Relaxed point defects in La3Ga5O12 (Ia-3d)

Each is one defect in a periodic cell, named by the atoms that it adds and removes. Nearby atoms may have rearranged, and its site needn't be the most stable one. Unless it was free, the lattice is the bulk crystal's, which may come from another functional.

One interstitial S atom (Ga20La12O48S, charge +2), loosely relaxed in r2SCAN:
81
Lattice="6.3306 6.3306 -6.3306 6.3306 6.3306 6.3306 6.3306 -6.3306 -6.3306" pbc="T T T"
O 11.822 -0.011 -10.536
S 11.581 1.301 -9.614
Ga 11.145 -1.481 -9.249
O 10.074 1.344 -9.075
O 14.007 2.613 -9.131
Ga 12.699 3.196 -7.91
O 8.895 3.584 -7.655
O 8.222 -0.304 -7.011
O 12.032 1.893 -6.727
O 13.311 4.49 -6.709
O 6.866 -4.456 -6.589
Ga 9.506 -1.503 -6.371
La 9.529 1.63 -6.309
Ga 9.479 4.8 -6.349
La 15.806 4.765 -6.333
Ga 12.652 6.32 -6.298
O 7.015 1.916 -5.945
O 10.812 -0.359 -5.712
O 8.16 5.994 -5.695
O 14.545 6.792 -5.711
O 8.896 -2.696 -5.087
O 15.114 2.706 -5.051
O 10.138 3.62 -5.059
La 6.425 -2.887 -4.753
Ga 6.48 3.237 -4.782
La 12.618 3.193 -4.755
O 6.733 -0.508 -4.482
O 13.044 0.661 -4.48
O 12.289 5.722 -4.442
O 9.108 1.332 -3.833
O 15.913 4.885 -3.834
O 9.866 7.651 -3.821
O 7.723 3.839 -3.556
O 5.13 2.962 -3.492
O 13.996 8.89 -3.529
Ga 9.518 -3.137 -3.165
Ga 7.946 0.037 -3.176
La 11.075 0.007 -3.189
Ga 15.52 3.068 -3.187
Ga 9.548 3.211 -3.186
Ga 11.074 6.378 -3.181
La 14.242 6.4 -3.189
La 4.759 0.066 -3.144
La 7.901 6.346 -3.111
O 11.335 2.51 -2.774
O 5.053 -2.393 -2.741
O 13.819 3.758 -2.703
O 9.108 -1.261 -2.541
O 2.753 1.31 -2.497
O 9.895 5.091 -2.533
O 6.738 0.601 -1.868
O 12.257 7.03 -1.891
O 6.085 5.364 -1.728
La 12.644 9.502 -1.591
Ga 12.552 3.132 -1.523
La 6.633 2.988 -1.445
O 3.81 3.729 -1.426
O 8.984 2.777 -1.293
O 10.126 9.135 -1.291
O 8.193 6.737 -0.666
O 4.442 -0.328 -0.619
O 10.826 0.395 -0.617
O 12.022 4.546 -0.423
La 3.175 1.647 0.026
La 9.554 4.814 -0.013
Ga 6.352 6.298 0.024
Ga 12.662 6.422 -0.043
Ga 9.484 7.931 -0.028
Ga 9.577 1.609 0.051
O 12.08 10.806 0.349
O 5.675 1.869 0.448
O 7.069 4.43 0.489
O 10.819 6.822 0.665
O 10.119 2.893 1.283
Ga 6.337 3.173 1.623
O 9.142 5.143 2.504
O 5.031 3.814 2.776
Ga 9.456 3.348 3.115
Ga 7.901 6.365 3.112
O 6.75 5.702 4.402
Ga 6.357 6.296 6.199

One interstitial S atom (Ga20La12O48S, charge +4), loosely relaxed in r2SCAN:
81
Lattice="6.3306 6.3306 -6.3306 6.3306 6.3306 6.3306 6.3306 -6.3306 -6.3306" pbc="T T T"
O 12.203 0.666 -10.759
Ga 9.475 -3.148 -9.468
Ga 11.022 -0.031 -9.513
Ga 9.568 3.021 -9.516
Ga 15.753 3.196 -9.463
O 13.916 2.549 -9.125
O 9.894 1.288 -8.792
Ga 12.652 3.272 -7.968
O 8.878 4.077 -7.853
O 8.196 -0.345 -6.947
O 11.983 2.006 -6.762
O 6.912 -4.515 -6.667
Ga 12.547 0.242 -6.66
O 13.306 4.485 -6.731
Ga 9.504 -1.527 -6.34
Ga 6.341 0.038 -6.319
La 9.429 1.612 -6.326
La 15.756 4.764 -6.302
Ga 9.749 4.776 -6.226
Ga 18.679 6.404 -6.228
O 8.284 5.941 -5.968
O 6.969 1.929 -5.936
O 10.843 -0.308 -5.786
O 14.455 6.77 -5.619
O 8.843 -2.677 -5.025
O 15.143 2.707 -4.972
O 10.156 3.499 -5.037
La 6.351 -3.107 -4.776
Ga 6.277 3.179 -4.719
La 12.664 3.225 -4.73
O 6.684 -0.606 -4.478
O 12.26 5.668 -4.451
O 9.073 1.293 -3.841
O 16.159 5.039 -3.792
O 9.87 7.627 -3.791
O 7.604 3.817 -3.58
O 4.991 2.518 -3.504
O 13.97 8.848 -3.422
La 7.896 6.336 -3.261
Ga 7.874 0.011 -3.184
La 11 0.014 -3.151
La 4.706 0.068 -3.192
Ga 9.454 3.117 -3.185
Ga 11.073 6.336 -3.185
La 14.203 6.293 -3.092
O 4.979 -2.476 -2.823
O 11.369 2.479 -2.796
O 13.971 3.736 -2.745
O 9.877 5.01 -2.652
O 9.08 -1.259 -2.524
O 2.748 1.077 -2.25
O 6.704 0.679 -1.904
O 5.927 5.655 -1.93
O 12.211 6.981 -1.859
Ga 1.858 -0.385 -1.635
Ga 12.682 3.065 -1.585
La 6.325 3.161 -1.598
La 12.471 9.479 -1.504
O 8.79 2.805 -1.317
O 3.808 3.593 -1.289
O 10.042 9.114 -1.268
O 8.158 6.686 -0.733
O 4.568 -0.343 -0.607
O 10.612 0.458 -0.608
O 12.085 4.459 -0.467
La 9.74 4.77 -0.275
Ga 6.372 0.005 -0.031
Ga 9.354 1.646 0.04
Ga 9.427 7.896 0.016
La 3.262 1.702 0.11
O 5.73 1.885 0.37
O 11.913 10.81 0.492
O 10.797 6.762 0.611
O 7.099 4.451 0.714
O 10.05 2.871 1.286
O 6.878 6.701 1.639
Ga 6.254 2.891 1.752
S 7.381 5.308 2.02
O 8.883 5.315 2.117
O 4.968 3.733 2.766
O 6.416 5.701 4.65

One interstitial S atom (Ga20La12O48S, charge -1, atomic moments summing to 0.8 μB), loosely relaxed in r2SCAN:
81
Lattice="6.3306 6.3306 -6.3306 6.3306 6.3306 6.3306 6.3306 -6.3306 -6.3306" pbc="T T T"
O 12.333 0.453 -10.853
Ga 11.198 -0.363 -9.532
O 13.962 2.553 -9.149
S 10.562 1.764 -8.998
O 9.949 -0.151 -8.064
Ga 12.681 3.203 -7.923
O 8.774 3.652 -7.665
O 8.038 -0.418 -6.823
O 6.945 -4.434 -6.724
O 12.167 1.898 -6.659
O 13.34 4.492 -6.719
Ga 9.543 -1.5 -6.47
Ga 9.52 4.774 -6.378
La 15.809 4.773 -6.385
La 9.466 1.561 -6.315
O 6.969 1.896 -5.958
O 8.242 5.962 -5.747
O 14.555 6.781 -5.688
O 10.844 -0.401 -5.613
O 8.885 -2.718 -5.102
O 15.175 2.747 -5.055
O 10.163 3.571 -5.094
Ga 6.356 3.191 -4.783
La 12.688 3.197 -4.755
La 6.279 -3.128 -4.736
O 6.687 -0.598 -4.451
O 13.055 0.675 -4.457
O 12.337 5.715 -4.466
O 16.233 4.914 -4.005
O 9.102 1.31 -3.834
O 9.941 7.668 -3.845
O 5.082 2.558 -3.578
O 7.668 3.817 -3.627
O 13.902 8.888 -3.59
Ga 9.484 -3.12 -3.232
Ga 7.911 0.008 -3.2
La 11.076 0.024 -3.189
La 4.768 0.074 -3.164
Ga 9.518 3.19 -3.227
La 7.97 6.368 -3.223
Ga 11.13 6.371 -3.22
La 14.329 6.321 -3.105
O 5.208 -2.193 -2.75
O 11.379 2.555 -2.793
O 13.979 3.838 -2.747
O 9.098 -1.274 -2.568
O 9.937 5.066 -2.607
O 2.76 1.342 -2.52
O 6.771 0.66 -1.871
O 6.174 5.551 -1.9
O 12.285 6.985 -1.898
La 6.409 3.143 -1.597
Ga 12.659 3.197 -1.583
La 12.611 9.484 -1.59
O 8.88 2.796 -1.366
O 3.86 3.524 -1.34
O 10.112 9.12 -1.332
O 10.784 0.424 -0.659
O 8.222 6.75 -0.673
O 4.486 -0.344 -0.624
O 11.97 4.463 -0.405
La 9.517 4.811 -0.123
Ga 6.358 0.023 0
La 3.165 1.635 -0.01
Ga 9.5 1.627 -0.039
Ga 6.353 6.335 -0.008
Ga 12.618 6.35 0.017
Ga 9.489 7.939 -0.032
O 12.023 10.775 0.336
O 5.697 1.89 0.377
O 6.998 4.468 0.41
O 10.797 6.772 0.612
O 10.067 2.925 1.18
Ga 6.273 3.2 1.554
O 9.069 5.173 2.455
O 5.024 3.831 2.77
Ga 9.258 3.417 3.039
Ga 9.512 9.488 3.131
Ga 7.889 6.425 3.171
O 6.723 5.723 4.44
Ga 6.35 6.323 6.297

One interstitial S atom (Ga20La12O48S, charge +1, atomic moments summing to 0.8 μB), loosely relaxed in r2SCAN:
81
Lattice="6.3306 6.3306 -6.3306 6.3306 6.3306 6.3306 6.3306 -6.3306 -6.3306" pbc="T T T"
O 12.268 0.664 -10.815
Ga 9.544 -2.948 -9.525
Ga 11.07 0.065 -9.548
O 13.981 2.524 -9.144
O 9.88 1.326 -8.851
Ga 12.695 3.188 -7.967
O 8.826 3.869 -7.674
O 8.172 -0.356 -7.017
O 6.957 -4.492 -6.761
O 11.952 1.926 -6.841
O 13.338 4.469 -6.759
Ga 12.548 -0.001 -6.526
Ga 9.431 -1.575 -6.389
La 15.801 4.765 -6.376
La 9.468 1.604 -6.348
Ga 18.95 6.321 -6.302
Ga 9.561 4.803 -6.198
O 6.958 1.87 -5.924
O 10.712 -0.378 -5.8
O 8.204 5.955 -5.67
O 14.514 6.739 -5.71
O 8.847 -2.749 -5.071
O 15.237 2.817 -5.033
O 10.111 3.533 -5.011
La 6.358 -3.16 -4.81
O 12.687 0.775 -4.768
La 12.569 3.297 -4.783
Ga 6.306 3.162 -4.736
O 6.751 -0.639 -4.503
O 12.249 5.712 -4.446
O 16.206 5.142 -3.863
O 9.117 1.29 -3.818
O 9.897 7.626 -3.789
O 7.609 3.779 -3.557
O 4.969 2.545 -3.548
O 13.941 8.889 -3.519
Ga 9.474 -3.153 -3.2
La 4.786 0.005 -3.214
Ga 7.919 0.005 -3.203
La 11.066 -0.01 -3.16
La 7.909 6.336 -3.183
La 14.206 6.377 -3.185
Ga 9.477 3.146 -3.139
Ga 11.051 6.315 -3.148
O 5.086 -2.541 -2.831
O 11.351 2.552 -2.784
O 13.994 3.879 -2.783
O 9.098 -1.288 -2.557
O 9.857 5.031 -2.534
O 2.847 0.841 -2.167
O 5.893 5.669 -1.958
O 6.733 0.648 -1.909
O 12.231 6.955 -1.866
La 6.328 3.148 -1.586
Ga 12.693 3.139 -1.628
La 12.513 9.392 -1.549
O 8.83 2.776 -1.301
O 3.761 3.557 -1.343
O 10.087 9.092 -1.307
O 10.77 0.377 -0.676
O 8.154 6.74 -0.655
O 4.553 -0.439 -0.552
O 12.028 4.449 -0.437
Ga 9.485 1.564 -0.055
Ga 6.356 0.023 -0.021
La 3.219 1.587 0.046
La 9.468 4.748 0.01
Ga 12.654 6.299 -0.022
Ga 9.467 7.901 -0.008
O 5.727 1.894 0.399
O 6.928 4.503 0.376
O 11.969 10.773 0.437
O 10.778 6.724 0.613
O 10.178 2.696 1.223
Ga 6.341 3.202 1.589
O 9.222 4.833 2.498
S 7.656 7.317 2.526
O 5.007 3.809 2.749
Ga 9.6 3.059 3.05
Ga 8.3 5.488 3.962
O 6.584 5.522 4.552

One interstitial S atom (Ga20La12O48S, charge +3, atomic moments summing to 0.7 μB), loosely relaxed in r2SCAN:
81
Lattice="6.3306 6.3306 -6.3306 6.3306 6.3306 6.3306 6.3306 -6.3306 -6.3306" pbc="T T T"
O 11.739 0.098 -10.483
S 11.47 1.285 -9.573
Ga 11.074 -1.574 -9.129
O 13.981 2.582 -9.136
O 10.07 1.227 -8.979
Ga 12.698 3.237 -7.92
O 8.907 3.592 -7.656
O 8.213 -0.302 -7.014
O 12.024 1.887 -6.798
O 13.317 4.502 -6.71
O 6.876 -4.45 -6.597
Ga 9.496 4.812 -6.355
Ga 9.488 -1.492 -6.346
La 9.5 1.639 -6.278
La 15.822 4.762 -6.339
Ga 12.659 6.327 -6.301
O 7.004 1.924 -5.935
O 10.81 -0.347 -5.722
O 8.169 6.003 -5.702
O 14.563 6.779 -5.701
O 8.893 -2.699 -5.072
O 15.098 2.696 -5.082
O 10.137 3.624 -5.063
La 6.451 -2.874 -4.75
La 12.593 3.188 -4.782
Ga 6.481 3.256 -4.773
O 6.741 -0.52 -4.484
O 13.031 0.681 -4.501
O 12.276 5.72 -4.453
O 9.106 1.331 -3.827
O 15.925 4.869 -3.826
O 9.867 7.646 -3.818
O 5.148 2.947 -3.468
O 7.737 3.845 -3.545
O 14.022 8.899 -3.523
Ga 7.952 0.028 -3.173
La 11.064 -0.006 -3.202
La 4.778 0.101 -3.156
Ga 15.462 3.053 -3.228
Ga 9.561 3.207 -3.183
Ga 11.078 6.376 -3.182
La 14.205 6.366 -3.201
La 7.951 6.313 -3.129
O 5.046 -2.378 -2.758
O 11.335 2.5 -2.782
O 13.791 3.768 -2.724
O 9.104 -1.276 -2.539
O 2.748 1.32 -2.506
O 9.909 5.083 -2.528
O 6.751 0.611 -1.869
O 12.258 7.031 -1.892
O 6.062 5.448 -1.774
La 12.642 9.503 -1.584
Ga 12.541 3.133 -1.527
La 6.684 2.987 -1.437
O 3.789 3.726 -1.396
O 9.018 2.773 -1.266
O 10.131 9.131 -1.294
O 8.202 6.709 -0.683
O 4.451 -0.32 -0.637
O 10.852 0.389 -0.613
O 12.02 4.535 -0.408
La 3.191 1.649 0.031
La 9.568 4.802 -0.011
Ga 6.36 6.306 0.019
Ga 12.66 6.424 -0.043
Ga 9.48 7.916 -0.049
Ga 9.598 1.591 0.065
O 5.692 1.87 0.445
O 12.104 10.846 0.369
O 7.062 4.439 0.478
O 10.823 6.82 0.655
O 10.175 2.82 1.358
Ga 6.35 3.174 1.623
O 9.147 5.179 2.47
O 5.036 3.803 2.773
Ga 9.427 3.431 3.131
Ga 7.899 6.392 3.078
Ga 3.187 3.181 3.174
O 6.766 5.692 4.356
Ga 6.404 6.301 6.123

One interstitial P atom (Ga20La12O48P, charge -3), loosely relaxed in r2SCAN:
81
Lattice="6.3306 6.3306 -6.3306 6.3306 6.3306 6.3306 6.3306 -6.3306 -6.3306" pbc="T T T"
O 12.657 0.852 -11.103
Ga 11.425 -0.75 -9.999
P 10.746 1.284 -9.165
O 13.989 2.567 -9.092
O 9.891 0.563 -7.982
Ga 12.538 3.055 -7.981
O 8.94 3.499 -7.621
O 7.062 -4.367 -6.909
O 8.052 -0.435 -6.82
O 13.258 4.439 -6.772
O 12.003 1.888 -6.595
Ga 9.493 -1.517 -6.363
Ga 9.588 4.735 -6.377
La 15.76 4.735 -6.422
Ga 12.635 0.003 -6.287
La 9.32 1.617 -6.044
O 6.868 2.024 -5.83
O 8.271 5.88 -5.816
O 14.554 6.762 -5.72
O 10.766 -0.414 -5.557
O 15.134 2.702 -5.091
O 8.894 -2.759 -5.05
O 10.206 3.627 -5.011
La 6.382 -3.125 -4.786
La 12.682 3.222 -4.772
Ga 6.22 3.493 -4.656
O 13.056 0.661 -4.453
O 12.326 5.753 -4.451
O 6.748 -0.56 -4.44
O 15.986 4.856 -4.001
O 9.903 7.63 -3.829
O 9.143 1.283 -3.669
O 13.985 8.857 -3.554
O 4.99 2.491 -3.546
O 7.761 3.751 -3.542
La 4.79 0.077 -3.176
Ga 15.771 3.116 -3.201
La 7.856 6.359 -3.169
Ga 11.117 6.376 -3.172
Ga 7.915 -0.002 -3.119
La 11.109 -0.013 -3.148
Ga 9.544 3.221 -3.115
La 14.382 6.352 -3.115
O 5.129 -2.242 -2.805
O 11.361 2.569 -2.779
O 13.934 3.858 -2.79
O 9.117 -1.3 -2.555
O 2.755 1.303 -2.541
O 9.93 5.101 -2.52
O 12.296 7.01 -1.866
O 6.761 0.661 -1.839
O 6.146 5.56 -1.671
La 6.335 3.216 -1.579
Ga 12.642 3.27 -1.615
La 12.703 9.484 -1.554
O 8.854 2.811 -1.278
O 3.76 3.604 -1.32
O 10.156 9.086 -1.326
O 10.789 0.443 -0.691
O 4.5 -0.346 -0.638
O 8.214 6.761 -0.637
O 11.975 4.507 -0.406
Ga 6.352 0.015 -0.001
La 3.149 1.6 -0.006
Ga 9.526 1.617 -0.01
La 9.476 4.789 -0.034
Ga 12.616 6.389 0.034
Ga 9.506 7.921 -0.04
O 11.929 10.885 0.155
O 5.686 1.892 0.394
O 7.014 4.444 0.51
O 10.791 6.746 0.631
O 10.216 2.88 1.164
Ga 6.336 3.139 1.61
O 9.123 5.073 2.503
O 5.049 3.779 2.804
Ga 3.175 3.156 3.146
Ga 9.542 3.26 3.098
Ga 7.936 6.356 3.112
O 6.787 5.696 4.399
Ga 6.415 6.41 6.187

One interstitial P atom (Ga20La12O48P, charge -1), loosely relaxed in r2SCAN:
81
Lattice="6.3306 6.3306 -6.3306 6.3306 6.3306 6.3306 6.3306 -6.3306 -6.3306" pbc="T T T"
Ga 12.641 0.001 -12.638
O 12.251 0.644 -10.812
Ga 11.053 -0.009 -9.561
Ga 9.579 3.066 -9.494
O 13.984 2.543 -9.116
O 9.905 1.269 -8.837
Ga 12.711 3.153 -7.908
O 8.837 3.55 -7.625
O 8.156 -0.368 -6.986
O 13.332 4.508 -6.773
O 6.954 -4.467 -6.749
O 11.953 1.929 -6.726
Ga 12.442 -0.059 -6.512
Ga 9.402 -1.599 -6.366
Ga 9.475 4.751 -6.358
La 9.446 1.597 -6.301
La 15.831 4.745 -6.35
O 6.948 1.862 -5.912
O 10.692 -0.416 -5.733
O 8.205 5.95 -5.725
O 14.527 6.742 -5.707
O 8.841 -2.777 -5.049
O 15.202 2.888 -5.029
O 10.045 3.581 -5.035
La 6.342 -3.167 -4.762
La 12.454 3.479 -4.774
Ga 6.282 3.149 -4.738
O 6.772 -0.648 -4.469
O 12.25 5.845 -4.455
O 9.122 1.29 -3.81
O 12.952 1.522 -3.807
O 16.192 5.052 -3.815
O 9.895 7.66 -3.82
O 4.989 2.514 -3.556
O 7.592 3.782 -3.566
O 13.955 8.841 -3.537
La 4.805 -0.006 -3.186
Ga 7.96 -0.018 -3.177
La 11.165 0.059 -3.161
Ga 15.754 3.142 -3.168
La 7.933 6.317 -3.216
La 14.243 6.344 -3.16
Ga 9.507 9.5 -3.15
Ga 9.44 3.168 -3.137
Ga 11.047 6.39 -3.128
O 5.111 -2.593 -2.773
O 13.922 3.882 -2.754
O 11.207 2.634 -2.657
O 9.906 5.033 -2.593
O 9.16 -1.286 -2.549
O 2.836 1.175 -2.403
O 6.761 0.642 -1.897
O 5.887 5.66 -1.938
O 12.254 6.973 -1.853
La 6.318 3.133 -1.595
Ga 12.635 3.148 -1.612
La 12.598 9.449 -1.562
O 8.793 2.765 -1.293
O 3.745 3.562 -1.322
O 10.119 9.09 -1.257
O 8.415 6.676 -1.009
O 10.795 0.393 -0.669
O 4.491 -0.437 -0.625
O 12.027 4.462 -0.387
Ga 6.355 0.047 -0.035
La 3.184 1.578 0.003
Ga 9.496 1.58 -0.04
La 9.511 4.748 -0.047
Ga 12.632 6.321 0.002
Ga 9.393 7.866 0.065
O 7.017 4.338 0.312
O 5.675 1.869 0.373
O 11.998 10.784 0.433
O 10.8 6.724 0.661
O 10.164 2.712 1.263
Ga 6.359 3.146 1.577
P 7.407 6.795 1.56
O 9.334 4.848 2.623
O 5.054 3.794 2.755
Ga 8.107 5.975 3.467
O 6.711 5.583 4.584

One interstitial P atom (Ga20La12O48P, charge +1), loosely relaxed in r2SCAN:
81
Lattice="6.3306 6.3306 -6.3306 6.3306 6.3306 6.3306 6.3306 -6.3306 -6.3306" pbc="T T T"
O 11.967 0.745 -10.75
P 11.335 1.07 -9.278
O 9.816 1.589 -9.14
O 14.016 2.587 -9.133
Ga 10.905 -1.077 -8.718
Ga 12.614 3.086 -7.968
O 8.844 3.638 -7.623
O 8.242 -0.306 -7.005
O 13.274 4.423 -6.753
O 6.926 -4.44 -6.691
O 12.001 1.839 -6.664
La 9.485 1.665 -6.287
Ga 9.464 4.819 -6.326
La 15.82 4.751 -6.343
Ga 12.649 6.276 -6.335
Ga 9.456 -1.493 -6.238
O 6.964 1.912 -5.945
O 10.824 -0.362 -5.713
O 8.159 6.028 -5.68
O 14.558 6.761 -5.706
O 8.853 -2.741 -5.054
O 15.149 2.7 -5.095
O 10.147 3.626 -5.059
La 12.661 3.173 -4.776
La 6.354 -3.043 -4.75
Ga 6.341 3.198 -4.733
O 6.764 -0.592 -4.507
O 13.067 0.658 -4.451
O 12.299 5.703 -4.463
O 16.129 4.851 -3.85
O 9.11 1.303 -3.844
O 9.893 7.639 -3.829
O 7.695 3.788 -3.61
O 5.072 2.591 -3.487
O 13.932 8.915 -3.536
Ga 7.948 -0.015 -3.193
La 11.083 0.02 -3.18
La 4.784 0.058 -3.189
Ga 9.536 3.197 -3.204
La 7.904 6.34 -3.18
Ga 11.088 6.359 -3.194
La 14.255 6.363 -3.221
O 5.026 -2.356 -2.773
O 11.363 2.54 -2.796
O 13.944 3.766 -2.764
O 9.893 5.075 -2.562
O 9.133 -1.274 -2.537
O 2.775 1.332 -2.484
O 6.765 0.551 -1.87
O 12.29 6.994 -1.912
O 6.33 5.294 -1.734
Ga 12.638 3.172 -1.588
La 12.652 9.521 -1.578
La 6.6 2.965 -1.518
O 8.967 2.749 -1.323
O 3.882 3.815 -1.328
O 10.168 9.127 -1.3
O 10.807 0.396 -0.658
O 8.22 6.754 -0.667
O 4.431 -0.329 -0.618
O 12.061 4.513 -0.429
Ga 12.649 0.019 -0.072
La 9.534 4.796 -0.071
Ga 9.523 7.914 -0.054
La 3.183 1.649 -0.001
Ga 9.574 1.605 0.037
Ga 12.673 6.387 -0.042
Ga 6.425 6.267 0.065
O 5.679 1.851 0.416
O 12.046 10.844 0.419
O 7.069 4.415 0.505
O 10.827 6.763 0.619
O 10.149 2.9 1.243
Ga 6.297 3.163 1.606
O 9.111 5.172 2.483
O 5.004 3.823 2.765
Ga 9.396 9.382 3.046
Ga 9.408 3.413 3.109
Ga 3.179 3.178 3.176
Ga 7.908 6.389 3.174
O 6.739 5.711 4.441

One interstitial P atom (Ga20La12O48P, charge +3), loosely relaxed in r2SCAN:
81
Lattice="6.3306 6.3306 -6.3306 6.3306 6.3306 6.3306 6.3306 -6.3306 -6.3306" pbc="T T T"
O 12.22 0.667 -10.757
Ga 9.487 -3.127 -9.463
Ga 11.024 -0.005 -9.509
Ga 9.529 3.067 -9.53
Ga 15.732 3.178 -9.459
O 13.899 2.56 -9.123
O 9.886 1.315 -8.811
Ga 12.629 3.3 -7.976
O 8.868 4.025 -7.796
O 8.189 -0.346 -6.963
O 11.952 2.023 -6.794
O 6.911 -4.484 -6.658
O 13.305 4.482 -6.723
Ga 12.559 0.262 -6.643
Ga 9.486 -1.534 -6.342
Ga 6.334 0.031 -6.327
La 9.426 1.617 -6.333
La 15.769 4.768 -6.304
Ga 9.721 4.784 -6.2
Ga 18.739 6.399 -6.23
O 8.269 5.946 -5.968
O 6.959 1.919 -5.938
O 10.819 -0.318 -5.788
O 14.467 6.767 -5.634
O 8.818 -2.684 -5.033
O 15.171 2.726 -4.966
O 10.164 3.495 -5.025
La 6.338 -3.094 -4.776
Ga 6.282 3.171 -4.714
La 12.698 3.188 -4.733
O 6.697 -0.594 -4.479
O 12.256 5.659 -4.444
O 9.101 1.284 -3.846
O 16.167 5.06 -3.788
O 9.841 7.586 -3.788
O 7.612 3.798 -3.574
O 4.996 2.526 -3.495
O 13.956 8.821 -3.426
Ga 7.892 0.02 -3.179
La 11.051 -0.037 -3.175
La 4.712 0.078 -3.211
Ga 9.478 3.102 -3.173
La 7.907 6.305 -3.247
Ga 11.065 6.316 -3.176
La 14.192 6.298 -3.115
O 4.96 -2.447 -2.829
O 11.392 2.461 -2.802
O 13.977 3.74 -2.743
O 9.885 4.985 -2.617
O 9.09 -1.258 -2.526
O 2.765 1.097 -2.242
O 6.707 0.68 -1.903
O 5.919 5.675 -1.92
O 12.201 6.98 -1.854
Ga 1.896 -0.454 -1.794
Ga 12.681 3.08 -1.585
La 6.341 3.168 -1.575
La 12.474 9.478 -1.513
O 8.812 2.79 -1.318
O 3.811 3.595 -1.289
O 10.044 9.118 -1.259
O 8.183 6.713 -0.771
O 4.566 -0.36 -0.601
O 10.646 0.446 -0.603
O 12.064 4.467 -0.464
La 9.681 4.781 -0.224
Ga 6.366 0.009 -0.016
Ga 9.382 1.633 0.027
Ga 9.426 7.904 0.018
La 3.244 1.688 0.103
O 5.728 1.897 0.391
O 11.919 10.796 0.497
O 7.15 4.451 0.612
O 10.781 6.757 0.627
O 10.049 2.864 1.282
O 6.885 6.796 1.553
Ga 6.266 2.976 1.739
P 7.294 5.321 1.988
O 8.836 5.265 2.338
O 4.904 3.666 2.78
O 6.445 5.704 4.679

One interstitial P atom (Ga20La12O48P, charge +5), loosely relaxed in r2SCAN:
81
Lattice="6.3306 6.3306 -6.3306 6.3306 6.3306 6.3306 6.3306 -6.3306 -6.3306" pbc="T T T"
O 12.061 1.065 -9.923
O 14.108 2.591 -9.25
O 11.34 3.272 -8.983
Ga 10.828 -1.011 -8.752
P 11.425 1.721 -8.718
O 10.107 0.961 -8.473
Ga 13.219 3.424 -7.981
O 10.134 -2.456 -7.717
O 8.867 3.534 -7.721
O 12.174 1.775 -7.341
O 8.126 -0.362 -6.952
O 6.956 -4.455 -6.727
O 13.359 4.528 -6.65
Ga 9.519 4.77 -6.43
Ga 9.447 -1.475 -6.253
La 15.918 4.81 -6.287
La 9.226 1.631 -6.136
O 6.864 1.898 -5.893
O 10.81 -0.275 -5.768
O 8.194 5.983 -5.777
O 14.545 6.776 -5.702
O 8.895 -2.753 -5.086
O 15.136 2.746 -5.111
O 10.161 3.585 -5.114
La 6.41 -3.065 -4.861
La 12.616 3.169 -4.79
Ga 6.318 3.256 -4.724
O 13.027 0.691 -4.571
O 12.275 5.699 -4.492
O 6.687 -0.685 -4.433
O 9.9 7.619 -3.864
O 9.058 1.293 -3.769
O 16.129 4.983 -3.842
O 7.695 3.804 -3.6
O 5.025 2.666 -3.5
O 13.896 8.824 -3.542
La 4.763 0.232 -3.258
Ga 15.678 3.115 -3.288
Ga 7.91 -0.041 -3.155
La 11.045 0.006 -3.216
Ga 9.552 3.195 -3.18
La 7.947 6.283 -3.24
Ga 11.072 6.337 -3.211
La 14.19 6.349 -3.226
O 11.367 2.499 -2.839
O 13.878 3.806 -2.849
O 9.905 5.04 -2.565
O 9.084 -1.311 -2.497
O 2.719 1.383 -2.53
O 6.721 0.586 -1.877
O 12.25 6.985 -1.911
O 6.143 5.442 -1.765
Ga 12.626 3.154 -1.64
La 12.577 9.462 -1.577
La 6.606 2.997 -1.548
O 8.984 2.758 -1.294
O 10.132 9.14 -1.307
O 4.473 -0.393 -0.74
O 8.208 6.702 -0.678
O 10.891 0.454 -0.569
O 12.009 4.454 -0.453
La 9.567 4.781 -0.072
Ga 12.607 6.339 -0.06
Ga 9.488 7.916 -0.064
Ga 6.309 0.034 0.007
La 3.202 1.62 -0.04
Ga 9.556 1.611 0.07
Ga 6.442 6.12 0.067
O 5.648 1.862 0.372
O 12.093 10.908 0.41
O 7.085 4.358 0.481
O 10.806 6.767 0.605
O 10.072 2.825 1.418
Ga 6.272 3.12 1.579
O 9.155 5.214 2.479
O 5.031 3.833 2.739
Ga 9.159 3.453 3.023
Ga 3.264 3.159 3.106
Ga 7.895 6.452 3.067
O 6.749 5.674 4.299
Ga 6.45 6.304 6.05
